Relaxed surfaces of Pd2GeSn (P21/m)

Miller indices refer to the conventional cell with roughly a = 6.0 Å, b = 3.7 Å, c = 6.3 Å, beta = 90.5°. A slab's termination, or an adsorbate's site, needn't be the most stable one. Unless it was free, the lattice is the bulk crystal's, which may come from another functional.

A (011) slab with C added as an adsorbate (1 C, 6 Ge, 12 Pd and 6 Sn atoms), relaxed in RPBE with the first 14 atoms held:
25
Lattice="6.0976 0 0 0.0461 7.5563 0 0 0 23.0571" pbc="T T F"
Sn 4.085 0.791 5.817
Ge 4.979 4.584 6.278
Pd 5.998 2.362 7.035
Pd 3.053 6.03 7.011
Pd 6.061 6.763 7.083
Pd 3.136 3.114 7.218
Ge 1.186 4.568 7.896
Sn 1.863 0.833 8.068
Ge 4.822 2.762 9.222
Sn 4.384 6.685 9.255
Pd 3.023 4.349 9.985
Pd 6.111 4.812 10.231
Pd 0.033 0.847 10.327
Pd 3.121 1.309 10.572
Ge 1.315 2.897 11.361
Sn 1.793 6.532 11.372
Ge 4.844 1.028 12.596
Sn 4.329 4.799 12.563
Pd 2.977 2.536 13.349
Pd 0.137 3.17 13.601
Pd 0.152 6.502 13.598
Pd 3.137 7.085 13.65
C 0.115 1.069 14.04
Sn 2.007 4.802 14.769
Ge 1.681 1.111 15.15

A (011) slab with C added as an adsorbate (1 C, 6 Ge, 12 Pd and 6 Sn atoms), relaxed in RPBE with the first 14 atoms held:
25
Lattice="6.0976 0 0 0.0461 7.5563 0 0 0 23.0571" pbc="T T F"
Sn 4.085 0.791 5.817
Ge 4.979 4.584 6.278
Pd 5.998 2.362 7.035
Pd 3.053 6.03 7.011
Pd 6.061 6.763 7.083
Pd 3.136 3.114 7.218
Ge 1.186 4.568 7.896
Sn 1.863 0.833 8.068
Ge 4.822 2.762 9.222
Sn 4.384 6.685 9.255
Pd 3.023 4.349 9.985
Pd 6.111 4.812 10.231
Pd 0.033 0.847 10.327
Pd 3.121 1.309 10.572
Ge 1.301 2.88 11.306
Sn 1.797 6.537 11.372
Sn 4.267 4.802 12.507
Ge 4.921 1.047 12.632
Pd 2.977 2.512 13.321
Pd 0.095 3.207 13.455
Pd 0.079 6.49 13.523
Pd 3.16 7.081 13.63
Ge 1.173 0.916 14.62
C 1.564 2.737 14.951
Sn 2.013 4.838 15.146

A (011) slab (6 Ge, 12 Pd and 6 Sn atoms), relaxed in RPBE with the first 14 atoms held:
24
Lattice="6.0976 0 0 0.0461 7.5563 0 0 0 23.0571" pbc="T T F"
Sn 4.085 0.791 5.817
Ge 4.979 4.584 6.278
Pd 5.998 2.362 7.035
Pd 3.053 6.03 7.011
Pd 6.061 6.763 7.083
Pd 3.136 3.114 7.218
Ge 1.186 4.568 7.896
Sn 1.863 0.833 8.068
Ge 4.822 2.762 9.222
Sn 4.384 6.685 9.255
Pd 3.023 4.349 9.985
Pd 6.111 4.812 10.231
Pd 0.033 0.847 10.327
Pd 3.121 1.309 10.572
Ge 1.32 2.895 11.337
Sn 1.803 6.532 11.315
Sn 4.277 4.811 12.496
Ge 4.953 1.068 12.664
Pd 3.004 2.527 13.339
Pd 0.146 3.281 13.524
Pd 0.124 6.432 13.485
Pd 3.129 7.169 13.565
Ge 1.158 1.06 14.284
Sn 2.066 4.85 14.752

A (011) slab with CH3 added as an adsorbate (1 C, 6 Ge, 3 H, 12 Pd and 6 Sn atoms), relaxed in RPBE with the first 14 atoms held:
28
Lattice="6.0976 0 0 0.0461 7.5563 0 0 0 23.0571" pbc="T T F"
Sn 4.085 0.791 5.817
Ge 4.979 4.584 6.278
Pd 5.998 2.362 7.035
Pd 3.053 6.03 7.011
Pd 6.061 6.763 7.083
Pd 3.136 3.114 7.218
Ge 1.186 4.568 7.896
Sn 1.863 0.833 8.068
Ge 4.822 2.762 9.222
Sn 4.384 6.685 9.255
Pd 3.023 4.349 9.985
Pd 6.111 4.812 10.231
Pd 0.033 0.847 10.327
Pd 3.121 1.309 10.572
Ge 1.329 2.889 11.332
Sn 1.814 6.536 11.294
Sn 4.24 4.825 12.504
Ge 4.943 1.087 12.704
Pd 2.964 2.544 13.362
Pd 0.107 6.463 13.412
Pd 0.12 3.282 13.47
Pd 3.09 7.184 13.563
Ge 1.137 1.075 14.434
Sn 2.014 4.871 14.709
C 0.709 1.124 16.404
H 5.722 1.223 16.542
H 1.054 0.192 16.87
H 1.218 1.98 16.866

A (011) slab with CH3 added as an adsorbate (1 C, 6 Ge, 3 H, 12 Pd and 6 Sn atoms), relaxed in RPBE with the first 14 atoms held:
28
Lattice="6.0976 0 0 0.0461 7.5563 0 0 0 23.0571" pbc="T T F"
Sn 4.085 0.791 5.817
Ge 4.979 4.584 6.278
Pd 5.998 2.362 7.035
Pd 3.053 6.03 7.011
Pd 6.061 6.763 7.083
Pd 3.136 3.114 7.218
Ge 1.186 4.568 7.896
Sn 1.863 0.833 8.068
Ge 4.822 2.762 9.222
Sn 4.384 6.685 9.255
Pd 3.023 4.349 9.985
Pd 6.111 4.812 10.231
Pd 0.033 0.847 10.327
Pd 3.121 1.309 10.572
Ge 1.307 2.88 11.327
Sn 1.803 6.552 11.284
Sn 4.317 4.843 12.487
Ge 4.985 1.094 12.675
Pd 3.023 2.554 13.327
Pd 0.126 3.265 13.544
Pd 0.141 6.486 13.518
Pd 3.137 7.195 13.54
Ge 1.19 1.087 14.33
Sn 2.036 4.854 14.624
C 2.56 4.835 16.771
H 3.65 4.889 16.869
H 2.186 3.905 17.215
H 2.094 5.702 17.254
